Relaxed point defects in YVO4 (I41/a)

Each is one defect in a periodic cell, named by the atoms that it adds and removes. Nearby atoms may have rearranged, and its site needn't be the most stable one. Unless it was free, the lattice is the bulk crystal's, which may come from another functional.

One interstitial Cu atom (CuO40V10Y10, charge +3), loosely relaxed in HSE06:
61
Lattice="7.5419 2.514 -5.6017 -2.514 7.5419 -5.6017 7.5419 2.514 5.6017" pbc="T T T"
O 4.248 7.55 -7.919
O 5.774 10.069 -7.924
Y 7.541 6.302 -7.072
V 5.005 8.811 -7.021
O 8.707 9.513 -6.165
O 6.203 8.011 -6.09
O 1.262 8.093 -6.127
O 3.75 9.555 -6.122
O 1.176 5.442 -5.247
O -1.239 6.973 -5.187
O 3.598 7.018 -5.11
O 11.315 10.668 -5.091
O 6.505 5.509 -4.934
O 8.575 7.082 -4.927
Y 7.602 3.518 -4.279
V 0.01 6.251 -4.251
V 4.899 6.296 -4.304
V 10.15 6.292 -4.263
Y 7.479 9.084 -4.286
Y 2.556 3.755 -4.189
Y 2.503 8.824 -4.213
V 10.05 11.335 -4.165
Cu 7.511 6.312 -3.652
O 9.42 5.023 -3.399
O 0.744 7.522 -3.376
O 5.646 7.549 -3.422
O 5.746 2.605 -3.311
O -0.746 5.026 -3.325
O 4.301 5.111 -3.282
O 10.75 7.504 -3.269
O 9.321 10.009 -3.313
O 3.278 2.544 -2.323
O 1.779 5.004 -2.331
O 11.843 5.057 -2.279
O 6.902 5.154 -2.309
O 8.145 7.412 -2.306
O 3.222 7.578 -2.282
O 13.3 7.601 -2.337
O 6.787 10.061 -2.326
Y 10.094 3.769 -1.461
Y 4.988 8.829 -1.464
V 2.52 1.279 -1.429
Y 5.033 3.772 -1.417
V 2.473 6.297 -1.426
V 12.609 6.322 -1.417
Y 10.026 8.835 -1.415
V 7.52 6.272 -1.087
O 13.919 5.606 -0.576
O 1.324 2.068 -0.491
O 8.919 5.552 -0.45
O 6.155 7.057 -0.451
O 3.635 5.524 -0.419
O 11.476 7.125 -0.386
O 6.38 4.673 0.334
O 8.781 3.116 0.41
O 3.909 3.099 0.498
O 11.308 4.468 0.503
V 7.53 3.839 1.341
Y 4.97 6.343 1.415
O 6.788 2.574 2.213
O 8.283 5.055 2.279

One interstitial Cu atom (CuO40V10Y10, charge +2, atomic moments summing to 1 μB), relaxed in HSE06:
61
Lattice="7.5419 2.514 -5.6017 -2.514 7.5419 -5.6017 7.5419 2.514 5.6017" pbc="T T T"
O 4.263 7.54 -7.911
O 5.766 10.066 -7.937
Y 7.539 6.301 -7.049
V 5.01 8.811 -7.022
O 8.735 9.554 -6.164
O 1.26 8.087 -6.129
O 6.242 8.052 -6.096
O 3.752 9.553 -6.126
O 1.225 5.497 -5.163
O -1.244 6.977 -5.17
O 3.653 7.017 -5.132
O 11.32 10.648 -5.098
O 6.395 5.518 -5.026
O 8.686 7.083 -5.024
Y 7.573 3.545 -4.286
V 4.937 6.301 -4.285
V 10.128 6.299 -4.267
Y 7.502 9.066 -4.292
Y 2.542 3.764 -4.184
V 0.009 6.268 -4.222
Y 2.505 8.821 -4.222
V 10.051 11.333 -4.185
Cu 7.522 6.315 -3.692
O 9.377 5.027 -3.393
O 0.733 7.555 -3.355
O 5.69 7.565 -3.398
O 5.743 2.587 -3.315
O -0.739 5.027 -3.306
O 4.307 5.088 -3.299
O 10.759 7.524 -3.29
O 9.327 10.025 -3.315
O 3.266 2.552 -2.311
O 1.785 5.021 -2.32
O 11.833 5.044 -2.311
O 6.888 5.101 -2.253
O 8.179 7.488 -2.255
O 3.235 7.574 -2.309
O 13.29 7.585 -2.319
O 6.794 10.072 -2.338
Y 10.067 3.791 -1.459
Y 5.009 8.812 -1.459
V 2.516 1.28 -1.426
Y 5.044 3.789 -1.415
V 2.491 6.307 -1.424
V 12.582 6.304 -1.42
Y 10.024 8.816 -1.416
V 7.532 6.294 -1.154
O 13.88 5.564 -0.567
O 1.285 2.031 -0.498
O 3.703 5.558 -0.464
O 11.379 7.063 -0.451
O 8.892 5.565 -0.438
O 6.18 7.039 -0.438
O 8.776 3.114 0.426
O 6.31 4.602 0.438
O 3.869 3.086 0.473
O 11.298 4.478 0.501
V 7.523 3.823 1.376
Y 4.985 6.331 1.42
O 6.797 2.538 2.242
O 8.272 5.059 2.297

One interstitial Cu atom (CuO40V10Y10, charge +1), loosely relaxed in HSE06:
61
Lattice="7.5419 2.514 -5.6017 -2.514 7.5419 -5.6017 7.5419 2.514 5.6017" pbc="T T T"
O 4.288 7.534 -7.905
O 5.761 10.056 -7.943
Y 7.538 6.301 -7.043
V 5.02 8.807 -7.016
O 1.256 8.088 -6.126
O 6.285 8.078 -6.108
O 3.756 9.547 -6.124
O 8.764 9.568 -6.144
O -1.249 6.994 -5.153
O 1.26 5.539 -5.115
O 6.29 5.541 -5.112
O 3.692 7.024 -5.132
O 8.788 7.068 -5.11
O 11.329 10.629 -5.106
Y 7.55 3.601 -4.268
V 4.968 6.31 -4.253
V 10.107 6.297 -4.25
Y 7.52 9.003 -4.266
Y 2.528 3.776 -4.196
V 0.009 6.282 -4.211
Y 2.506 8.818 -4.222
V 10.05 11.331 -4.211
Cu 7.539 6.297 -3.668
O 9.357 5.002 -3.372
O 5.71 7.604 -3.371
O 5.734 2.564 -3.318
O -0.734 5.023 -3.311
O 4.307 5.063 -3.306
O 10.764 7.547 -3.305
O 0.728 7.568 -3.334
O 9.335 10.046 -3.316
O 3.242 2.56 -2.303
O 1.785 5.032 -2.317
O 11.826 5.039 -2.325
O 3.242 7.572 -2.322
O 13.288 7.575 -2.316
O 6.795 10.089 -2.343
O 6.865 5.004 -2.212
O 8.208 7.6 -2.214
V 2.506 1.285 -1.418
Y 5.036 3.788 -1.41
Y 10.052 3.796 -1.445
V 2.502 6.31 -1.421
V 12.567 6.299 -1.421
Y 5.023 8.808 -1.447
Y 10.035 8.818 -1.408
V 7.534 6.304 -1.253
O 1.243 2.01 -0.507
O 3.752 5.576 -0.5
O 8.867 5.581 -0.467
O 13.848 5.551 -0.547
O 6.202 7.026 -0.466
O 11.321 7.032 -0.496
O 8.779 3.097 0.444
O 3.84 3.071 0.47
O 11.284 4.493 0.497
O 6.273 4.556 0.488
V 7.524 3.808 1.389
Y 5 6.32 1.406
O 6.798 2.525 2.265
O 8.265 5.068 2.291

One interstitial Cu atom (CuO40V10Y10, atomic moments summing to 1 μB), loosely relaxed in HSE06:
61
Lattice="7.5419 2.514 -5.6017 -2.514 7.5419 -5.6017 7.5419 2.514 5.6017" pbc="T T T"
O 4.286 7.55 -7.899
O 5.785 10.063 -7.873
Y 7.552 6.286 -6.972
V 5.023 8.809 -6.991
O 8.75 9.45 -6.243
O 1.268 8.074 -6.103
O 6.267 8.051 -6.071
O 3.748 9.543 -6.101
O 1.279 5.555 -5.123
O 6.287 5.551 -5.083
O -1.245 7.04 -5.074
O 3.743 7.033 -5.117
O 8.762 6.977 -5.04
O 11.436 10.575 -5.013
Cu 10.073 8.829 -4.805
Y 2.518 3.718 -4.245
Y 7.528 3.766 -4.18
V 10.059 6.223 -4.163
V 0.031 6.299 -4.209
V 5.002 6.287 -4.217
Y 2.523 8.83 -4.227
Y 7.374 8.8 -4.129
V 10.056 11.385 -4.137
O 5.792 2.679 -3.289
O 9.343 4.943 -3.28
O -0.688 5.046 -3.262
O 4.243 5.052 -3.312
O 0.781 7.542 -3.304
O 5.712 7.535 -3.259
O 10.831 7.543 -3.313
O 9.244 9.952 -3.323
O 1.789 4.922 -2.363
O 3.23 7.629 -2.362
O 3.257 2.472 -2.336
O 6.809 5.038 -2.295
O 11.843 5.054 -2.335
O 8.281 7.535 -2.309
O 13.324 7.579 -2.262
O 6.764 10.012 -2.25
V 2.514 6.271 -1.597
V 2.503 1.243 -1.403
Y 5.044 3.766 -1.442
Y 10.087 3.774 -1.374
V 7.549 6.287 -1.393
V 12.567 6.295 -1.396
Y 10.04 8.817 -1.414
Y 4.983 8.774 -1.328
O 3.813 5.597 -0.644
O 1.246 1.998 -0.508
O 8.812 5.541 -0.508
O 13.825 5.544 -0.497
O 6.307 7.035 -0.468
O 11.292 7.03 -0.515
O 8.803 3.037 0.503
O 3.758 3.053 0.472
O 6.248 4.494 0.497
O 11.24 4.497 0.486
V 7.527 3.767 1.393
Y 5.202 6.334 1.449
O 6.821 2.498 2.296
O 8.241 5.039 2.291

One interstitial Zn atom (O40V10Y10Zn), relaxed in r2SCAN:
61
Lattice="7.5419 2.514 -5.6017 -2.514 7.5419 -5.6017 7.5419 2.514 5.6017" pbc="T T T"
O 4.261 7.569 -7.904
O 5.798 10.041 -7.893
V 5.019 8.81 -6.972
Y 7.584 6.302 -6.935
O 8.79 9.419 -6.256
O 1.28 8.045 -6.093
O 3.752 9.599 -6.094
O 6.259 8.017 -6.039
O 1.285 5.51 -5.144
O 6.286 5.522 -5.057
O -1.261 7.049 -5.053
O 3.748 7.066 -5.142
O 8.806 7.048 -4.968
O 11.312 10.544 -4.971
Zn 10.057 8.796 -4.863
Y 2.484 3.72 -4.238
Y 7.537 3.771 -4.18
V 0.034 6.267 -4.217
V 4.995 6.303 -4.216
Y 2.536 8.853 -4.239
V 10.094 6.174 -4.093
Y 7.335 8.771 -4.127
V 10.022 11.423 -4.104
O 10.861 7.652 -3.371
O 9.251 9.953 -3.374
O 5.766 2.675 -3.264
O 9.306 4.868 -3.263
O 4.142 5.125 -3.272
O 0.882 7.45 -3.27
O -0.695 5.035 -3.236
O 5.723 7.535 -3.236
O 3.302 2.422 -2.387
O 1.751 4.8 -2.377
O 11.773 5.122 -2.392
O 3.276 7.771 -2.378
O 6.766 5.042 -2.293
O 8.313 7.511 -2.305
O 13.339 7.613 -2.238
O 6.773 9.981 -2.239
V 2.511 6.287 -1.826
V 2.509 1.236 -1.396
Y 10.106 3.705 -1.404
Y 4.976 3.835 -1.402
V 7.547 6.274 -1.374
V 12.568 6.306 -1.396
Y 10.057 8.799 -1.403
Y 4.987 8.78 -1.334
O 3.777 5.665 -0.661
O 1.257 2.018 -0.485
O 8.812 5.486 -0.496
O 13.817 5.517 -0.483
O 11.286 7.039 -0.488
O 6.314 7.069 -0.437
O 3.78 3.046 0.457
O 8.843 3.017 0.479
O 6.237 4.528 0.481
O 11.299 4.499 0.458
V 7.54 3.771 1.353
Y 5.234 6.318 1.477
O 6.829 2.532 2.299
O 8.25 5.011 2.298

One interstitial Zn atom (O40V10Y10Zn, charge +1, atomic moments summing to 0.9 μB), loosely relaxed in r2SCAN:
61
Lattice="7.5419 2.514 -5.6017 -2.514 7.5419 -5.6017 7.5419 2.514 5.6017" pbc="T T T"
O 4.255 7.547 -7.923
O 5.783 10.034 -7.903
Y 7.568 6.274 -6.955
V 5.009 8.789 -6.988
O 8.77 9.402 -6.204
O 1.28 8.032 -6.081
O 6.251 8.006 -6.058
O 3.745 9.567 -6.102
O 1.279 5.498 -5.134
O 6.283 5.506 -5.065
O -1.252 7.022 -5.061
O 3.755 7.034 -5.133
O 8.81 6.993 -4.983
O 11.309 10.558 -4.989
Zn 10.058 8.772 -4.853
Y 2.477 3.701 -4.224
Y 7.54 3.75 -4.187
V 0.035 6.256 -4.206
V 4.997 6.271 -4.207
Y 2.551 8.828 -4.223
V 10.08 6.177 -4.099
Y 7.322 8.759 -4.15
V 10.038 11.375 -4.108
O 10.849 7.62 -3.355
O 9.269 9.937 -3.359
O 5.747 2.622 -3.272
O 9.333 4.877 -3.268
O 4.164 5.081 -3.261
O 0.862 7.451 -3.259
O -0.705 5.024 -3.241
O 5.735 7.505 -3.242
O 3.296 2.401 -2.372
O 1.746 4.775 -2.371
O 11.785 5.101 -2.377
O 3.284 7.753 -2.371
O 6.786 5.007 -2.303
O 8.322 7.494 -2.322
O 13.324 7.581 -2.252
O 6.794 9.974 -2.254
V 2.515 6.264 -1.815
V 2.512 1.213 -1.386
Y 10.106 3.668 -1.391
Y 4.981 3.829 -1.392
V 7.56 6.252 -1.39
V 12.571 6.288 -1.388
Y 5.008 8.765 -1.356
Y 10.059 8.777 -1.378
O 3.802 5.637 -0.607
O 1.256 1.992 -0.484
O 8.825 5.476 -0.503
O 13.824 5.503 -0.486
O 6.324 7.036 -0.455
O 11.291 7.009 -0.477
O 3.743 3.028 0.478
O 8.851 3.012 0.483
O 6.232 4.49 0.486
O 11.34 4.471 0.477
V 7.543 3.751 1.357
Y 5.25 6.287 1.452
O 6.847 2.501 2.298
O 8.236 5.003 2.296

One interstitial Zn atom (O112V28Y28Zn, charge +2), relaxed in r2SCAN:
169
Lattice="0 -5.0279 -11.2035 -2.514 12.5698 -5.6017 12.5698 -2.514 5.6017" pbc="T T T"
V 0.032 6.318 -15.396
O -0.657 5.048 -14.428
O 1.822 4.998 -13.489
O -1.778 7.558 -13.502
Y 0.004 -1.268 -12.596
Y 0.047 3.779 -12.555
V 2.532 6.283 -12.58
O 3.784 0.508 -11.687
O 1.249 1.978 -11.69
O -1.238 5.541 -11.686
O 3.819 5.544 -11.682
O 1.239 7.015 -11.691
O 3.811 -1.977 -10.683
O 1.233 -0.542 -10.697
O -1.218 3.028 -10.694
O 3.81 3.049 -10.709
O 1.247 4.512 -10.69
O 6.296 4.486 -10.712
O -1.254 8.054 -10.704
O 8.781 2.98 -10.634
Zn 7.549 1.241 -10.375
Y 0.013 -3.755 -9.796
Y 5.022 -3.789 -9.796
V 2.494 -1.293 -9.793
Y -0.006 1.245 -9.79
V 2.521 3.777 -9.79
Y 0.004 6.293 -9.796
Y 5.016 6.299 -9.788
V 7.564 -1.342 -9.736
Y 4.764 1.223 -9.726
V 7.533 3.84 -9.743
O 8.363 0.078 -8.962
O 6.74 2.418 -8.968
O 3.261 -4.98 -8.887
O 1.779 -2.567 -8.889
O 6.808 -2.598 -8.874
O 1.808 2.472 -8.908
O 3.257 5.04 -8.874
O 8.284 5.099 -8.879
O 1.779 7.525 -8.882
O -1.761 10.078 -8.897
O 3.188 -0.026 -8.825
O 9.29 -2.479 -7.957
O 5.805 4.976 -7.962
O 5.777 -5.024 -7.903
O 4.302 -2.539 -7.895
O 0.713 0.019 -7.896
O 5.793 -0.015 -7.929
O 10.832 0.038 -7.864
O -0.723 2.502 -7.911
O 4.26 2.474 -7.874
O 9.306 2.516 -7.928
O 0.739 5.046 -7.904
O -0.745 7.525 -7.913
O 4.3 7.505 -7.899
O 0.747 10.077 -7.903
V 10.067 -6.298 -6.989
Y 2.516 -3.772 -6.978
Y 7.557 -3.805 -6.972
V -0.008 -1.258 -6.985
V 5.036 -1.266 -6.986
V 10.07 -1.258 -6.999
Y 7.549 1.238 -6.974
V 0 3.777 -6.994
V 5.024 3.761 -7
V 10.06 3.771 -6.99
Y 2.515 6.292 -6.996
Y 7.534 6.316 -6.983
V 0.012 8.797 -7.012
V 5.025 8.803 -7.005
Y 2.473 1.246 -6.949
O 11.326 -7.064 -6.067
O 8.791 -5.578 -6.073
O 1.283 -1.99 -6.091
O 6.32 -2.006 -6.094
O 11.325 -2.013 -6.092
O 3.771 -0.515 -6.078
O 8.783 -0.529 -6.107
O 1.274 3.04 -6.082
O 6.313 3.005 -6.122
O 3.771 4.521 -6.094
O 8.775 4.514 -6.099
O 1.273 8.068 -6.091
O 6.296 8.076 -6.083
O -1.256 9.542 -6.082
O 3.745 9.533 -6.101
O 6.287 5.521 -5.152
O 6.307 -4.515 -5.1
O 11.335 -4.52 -5.103
O 3.753 -3.039 -5.1
O 8.788 -3.045 -5.116
O 1.279 0.515 -5.088
O 6.317 0.51 -5.106
O 3.747 1.994 -5.099
O 8.797 1.976 -5.127
O 1.285 5.549 -5.103
O -1.288 7 -5.107
O 3.763 7.029 -5.098
O 8.788 7.051 -5.135
O 1.294 10.596 -5.095
O -1.286 12.029 -5.081
V 5.03 -3.772 -4.194
V 10.059 -3.777 -4.197
Y 2.525 -1.261 -4.197
Y 7.548 -1.266 -4.198
V 5.028 1.244 -4.206
V 0.002 1.267 -4.193
V 10.071 1.255 -4.201
Y 7.545 3.727 -4.248
Y 2.517 3.765 -4.198
V 0.008 6.271 -4.198
V 5.033 6.262 -4.216
V 10.051 6.309 -4.214
Y 2.524 8.802 -4.201
Y 7.539 8.853 -4.24
O 9.316 -5.048 -3.286
O 5.768 -2.496 -3.292
O 10.785 -2.492 -3.298
O 4.296 -0.02 -3.283
O 9.326 -0.014 -3.299
O 0.739 2.538 -3.28
O 5.759 2.515 -3.296
O 10.788 2.552 -3.299
O -0.734 5.007 -3.283
O 4.277 5.005 -3.298
O 9.261 5.071 -3.279
O 5.825 7.495 -3.276
O 0.718 7.574 -3.307
O 4.314 10.015 -3.308
O 6.761 4.937 -2.438
O 8.323 7.639 -2.43
O 11.835 -5.039 -2.306
O 8.278 -2.493 -2.307
O 1.783 -0.029 -2.293
O 6.815 -0.012 -2.295
O 3.251 2.542 -2.292
O 8.281 2.543 -2.311
O 1.771 5.01 -2.308
O 3.254 7.555 -2.313
O 6.802 10.038 -2.302
V 7.543 6.286 -1.718
Y 5.042 -1.254 -1.403
Y 10.055 -1.241 -1.41
V 2.519 1.254 -1.398
V 7.541 1.271 -1.397
Y 5.014 3.751 -1.413
Y 10.073 3.764 -1.433
V 2.513 6.279 -1.409
Y 5.014 8.804 -1.431
Y 10.082 8.81 -1.407
O 8.768 5.608 -0.649
O 6.322 6.956 -0.642
O 11.281 -3.014 -0.495
O 3.79 0.526 -0.48
O 8.824 0.554 -0.491
O 1.248 1.983 -0.478
O 6.278 2.03 -0.468
O 11.285 1.998 -0.492
O 8.812 -1.957 0.478
O 6.269 -0.512 0.498
O 11.292 -0.517 0.499
O 8.799 3.044 0.495
O 6.32 4.55 0.572
V 7.543 -1.246 1.406
Y 10.078 1.235 1.408
Y 10.335 6.312 1.479
O 11.838 -2.509 2.327
O 8.288 0.022 2.317
O 10.79 0.021 3.318

One interstitial Zn atom (O40V10Y10Zn, charge +2), loosely relaxed in HSE06:
61
Lattice="7.5419 2.514 -5.6017 -2.514 7.5419 -5.6017 7.5419 2.514 5.6017" pbc="T T T"
O 4.28 7.541 -7.912
O 5.756 10.04 -7.89
Y 7.568 6.27 -6.953
V 5.022 8.783 -6.989
O 8.821 9.411 -6.242
O 6.278 8.036 -6.062
O 1.268 8.059 -6.1
O 3.746 9.535 -6.115
O 1.269 5.528 -5.123
O 6.316 5.534 -5.065
O -1.281 6.994 -5.062
O 3.766 7.005 -5.119
O 8.852 7.029 -4.984
O 11.284 10.518 -5.002
Zn 10.054 8.76 -4.752
Y 2.485 3.711 -4.248
Y 7.54 3.748 -4.2
V 5.008 6.246 -4.211
V 0.028 6.281 -4.209
Y 2.542 8.819 -4.245
V 10.097 6.185 -4.101
Y 7.258 8.755 -4.101
V 10.033 11.361 -4.134
O 9.248 9.955 -3.358
O 5.738 2.581 -3.296
O 9.336 4.905 -3.291
O 4.236 5.019 -3.297
O 0.796 7.509 -3.292
O 10.883 7.61 -3.341
O -0.667 5.043 -3.231
O 5.699 7.486 -3.229
O 3.266 2.432 -2.36
O 1.788 4.901 -2.408
O 11.795 5.092 -2.382
O 3.241 7.64 -2.399
O 6.812 4.995 -2.291
O 8.304 7.496 -2.318
O 13.344 7.569 -2.229
O 6.781 9.986 -2.238
V 2.513 6.268 -1.699
V 2.503 1.228 -1.393
Y 10.05 3.713 -1.413
Y 5.033 3.781 -1.415
V 7.549 6.258 -1.395
V 12.575 6.278 -1.398
Y 5.014 8.771 -1.355
Y 10.06 8.78 -1.359
O 3.746 5.626 -0.651
O 1.256 1.994 -0.493
O 8.822 5.506 -0.518
O 13.807 5.49 -0.492
O 6.3 7.005 -0.463
O 11.304 6.989 -0.494
O 8.844 3.033 0.5
O 3.743 3.052 0.483
O 11.337 4.445 0.475
O 6.231 4.465 0.506
V 7.54 3.751 1.38
Y 5.311 6.294 1.501
O 6.853 2.479 2.289
O 8.228 5.027 2.282

One interstitial Zn atom (O40V10Y10Zn, charge +1, atomic moments summing to 0.9 μB), relaxed in HSE06:
61
Lattice="7.5419 2.514 -5.6017 -2.514 7.5419 -5.6017 7.5419 2.514 5.6017" pbc="T T T"
O 4.265 7.549 -7.913
O 5.772 10.032 -7.893
Y 7.57 6.273 -6.965
V 5.008 8.788 -6.99
O 8.764 9.401 -6.208
O 1.274 8.041 -6.086
O 6.248 8.018 -6.067
O 3.747 9.551 -6.107
O 1.277 5.509 -5.122
O 6.278 5.517 -5.051
O 3.757 7.022 -5.122
O -1.247 7.012 -5.05
O 8.81 6.973 -4.979
O 11.309 10.581 -4.984
Zn 10.057 8.773 -4.863
Y 2.475 3.705 -4.22
Y 7.541 3.75 -4.185
V 0.033 6.254 -4.206
V 4.999 6.275 -4.205
Y 2.554 8.825 -4.22
Y 7.321 8.768 -4.154
V 10.075 6.182 -4.104
V 10.043 11.37 -4.11
O 10.839 7.611 -3.354
O 9.279 9.945 -3.358
O 5.731 2.614 -3.281
O 9.351 4.885 -3.279
O -0.697 5.016 -3.263
O 4.172 5.093 -3.26
O 0.855 7.439 -3.26
O 5.727 7.514 -3.262
O 3.278 2.4 -2.356
O 1.752 4.772 -2.368
O 11.805 5.102 -2.361
O 3.277 7.756 -2.367
O 6.797 5.009 -2.293
O 8.31 7.491 -2.311
O 6.801 9.974 -2.251
O 13.315 7.581 -2.249
V 2.515 6.264 -1.825
V 2.51 1.208 -1.385
Y 10.107 3.66 -1.387
Y 4.98 3.836 -1.387
V 7.562 6.253 -1.39
V 12.574 6.292 -1.387
Y 5.004 8.767 -1.365
Y 10.058 8.777 -1.375
O 3.808 5.639 -0.609
O 1.253 1.977 -0.499
O 8.823 5.491 -0.508
O 13.827 5.519 -0.501
O 6.325 7.024 -0.464
O 11.298 7 -0.481
O 3.735 3.039 0.495
O 8.851 3.022 0.491
O 6.234 4.478 0.493
O 11.35 4.459 0.495
V 7.543 3.75 1.355
Y 5.251 6.277 1.449
O 6.859 2.502 2.281
O 8.226 4.999 2.281

One interstitial Cl atom (ClO40V10Y10, charge +1), loosely relaxed in r2SCAN:
61
Lattice="7.5419 2.514 -5.6017 -2.514 7.5419 -5.6017 7.5419 2.514 5.6017" pbc="T T T"
Cl 5.753 9.476 -7.973
O 4.248 7.211 -7.713
Y 7.623 6.269 -7.057
V 4.69 8.054 -6.313
O 1.339 8.025 -6.1
O 8.805 9.562 -6.123
O 3.752 9.459 -6.009
O 6.35 7.907 -5.937
O 8.792 7.049 -5.164
O -1.183 7.07 -5.192
O 1.308 5.525 -5.095
O 6.286 5.501 -5.118
O 3.876 7.042 -5.059
O 11.404 10.586 -5.071
Y 7.561 3.839 -4.277
V 10.078 6.287 -4.294
Y 2.534 3.746 -4.202
V 0.031 6.295 -4.24
Y 7.612 8.876 -4.229
V 10.081 11.328 -4.235
Y 2.474 8.827 -4.142
V 5.241 6.195 -3.96
O 5.753 2.57 -3.351
O 9.342 5.048 -3.359
O -0.766 5.012 -3.327
O 4.223 5.002 -3.265
O 10.774 7.53 -3.325
O 0.741 7.584 -3.325
O 5.767 7.692 -3.295
O 9.39 10.055 -3.3
O 6.551 5.355 -2.553
O 3.285 2.522 -2.307
O 1.769 5.026 -2.341
O 11.845 5.019 -2.31
O 13.347 7.533 -2.327
O 3.279 7.561 -2.302
O 8.198 7.614 -2.346
O 6.853 10.08 -2.323
O 7.81 3.467 -1.981
V 2.571 1.255 -1.382
Y 5.13 3.714 -1.424
Y 10.076 3.851 -1.387
V 2.536 6.277 -1.41
V 12.582 6.297 -1.404
V 7.481 6.351 -1.433
Y 9.928 8.648 -1.424
Y 5.037 8.85 -1.4
O 8.792 5.623 -0.581
O 1.268 2.023 -0.511
O 3.81 5.529 -0.508
O 13.853 5.547 -0.497
O 11.297 7.027 -0.507
O 6.271 7.077 -0.47
O 3.842 3.023 0.441
O 6.313 4.524 0.418
O 8.869 3.054 0.502
O 11.29 4.514 0.47
V 7.565 3.774 1.369
Y 5.022 6.232 1.386
O 6.821 2.523 2.297
O 8.289 5.073 2.255

One interstitial Cl atom (ClO40V10Y10, charge +3), loosely relaxed in r2SCAN:
61
Lattice="7.5419 2.514 -5.6017 -2.514 7.5419 -5.6017 7.5419 2.514 5.6017" pbc="T T T"
Cl 4.986 9.319 -8.364
O 4.143 7.186 -7.695
Y 7.599 6.372 -7.108
V 4.607 8.069 -6.289
O 1.332 7.994 -6.09
O 6.293 8.132 -6.138
O 8.792 9.573 -6.09
O 3.74 9.508 -5.988
O 6.264 5.653 -5.161
O 1.29 5.494 -5.076
O 8.72 7.031 -5.13
O -1.201 7.157 -5.139
O 3.87 7.059 -5.014
O 11.324 10.617 -4.959
Y 7.731 4.105 -4.454
V 10.091 6.344 -4.304
Y 2.515 3.75 -4.19
V 0.048 6.351 -4.246
Y 7.502 8.818 -4.247
Y 2.476 8.859 -4.11
V 9.97 11.231 -4.134
V 5.196 6.177 -3.949
O 9.437 5.097 -3.33
O -0.815 5.187 -3.267
O 10.796 7.541 -3.312
O 0.74 7.578 -3.264
O 9.294 9.919 -3.33
O 4.267 4.917 -3.246
O 5.749 7.629 -3.248
O 5.993 2.4 -3.053
O 3.485 2.385 -2.455
O 6.644 5.194 -2.528
O 8.246 3.054 -2.443
O 8.167 7.549 -2.358
O 1.812 5.019 -2.327
O 3.289 7.56 -2.261
O 13.361 7.568 -2.312
O 6.852 10.056 -2.31
O 11.923 5.023 -2.248
V 2.634 1.234 -1.444
Y 10.158 3.859 -1.374
V 2.515 6.297 -1.385
V 7.461 6.302 -1.42
V 12.627 6.331 -1.361
Y 9.889 8.558 -1.404
Y 5.036 8.875 -1.36
Y 5.012 3.808 -1.319
O 1.384 2.135 -0.63
O 8.794 5.582 -0.599
O 11.317 7.019 -0.467
O 6.241 7.069 -0.463
O 3.761 5.56 -0.428
O 13.906 5.618 -0.425
O 3.842 3.03 0.446
O 6.318 4.537 0.424
O 8.881 3.11 0.485
O 11.379 4.532 0.5
V 7.58 3.795 1.376
Y 5.05 6.218 1.414
O 6.861 2.526 2.302
O 8.287 5.115 2.259

One interstitial Cl atom (ClO40V10Y10, charge +2, atomic moments summing to 0.9 μB), loosely relaxed in r2SCAN:
61
Lattice="7.5419 2.514 -5.6017 -2.514 7.5419 -5.6017 7.5419 2.514 5.6017" pbc="T T T"
Cl 5.454 9.309 -8.194
O 4.285 7.17 -7.676
Y 7.613 6.287 -7.056
V 4.695 8.059 -6.271
O 1.331 8.023 -6.071
O 8.833 9.597 -6.083
O 6.375 8.026 -5.987
O 3.754 9.47 -6.029
O -1.166 7.089 -5.192
O 8.771 7.059 -5.163
O 1.333 5.539 -5.084
O 6.262 5.557 -5.142
O 3.895 7.063 -5.016
O 11.437 10.594 -5.023
Y 7.573 3.922 -4.345
V 0.05 6.313 -4.259
V 10.062 6.31 -4.287
Y 2.522 3.743 -4.195
Y 7.61 8.887 -4.214
V 10.092 11.328 -4.22
Y 2.464 8.84 -4.135
V 5.23 6.179 -3.934
O 5.758 2.577 -3.309
O -0.778 5.024 -3.344
O 9.339 5.086 -3.335
O 0.654 7.575 -3.254
O 5.793 7.645 -3.254
O 10.769 7.553 -3.33
O 9.393 10.073 -3.279
O 4.209 4.987 -3.245
O 6.587 5.246 -2.548
O 3.265 2.513 -2.305
O 1.746 5.049 -2.34
O 11.871 5.036 -2.313
O 13.357 7.524 -2.333
O 3.261 7.569 -2.3
O 8.215 7.597 -2.35
O 6.851 10.076 -2.312
O 8.063 3.275 -2.142
V 7.483 6.327 -1.458
V 2.567 1.248 -1.372
Y 5.039 3.727 -1.399
Y 10.163 3.89 -1.352
V 2.522 6.288 -1.405
V 12.592 6.311 -1.39
Y 9.931 8.647 -1.428
Y 5.036 8.845 -1.395
O 8.771 5.595 -0.589
O 1.261 2.044 -0.524
O 3.795 5.536 -0.506
O 13.863 5.553 -0.484
O 11.294 7.034 -0.504
O 6.282 7.056 -0.482
O 6.305 4.494 0.404
O 3.82 3.024 0.452
O 8.887 3.091 0.505
O 11.328 4.548 0.487
V 7.566 3.776 1.368
Y 5.02 6.186 1.371
O 8.262 5.103 2.249
O 6.842 2.494 2.277
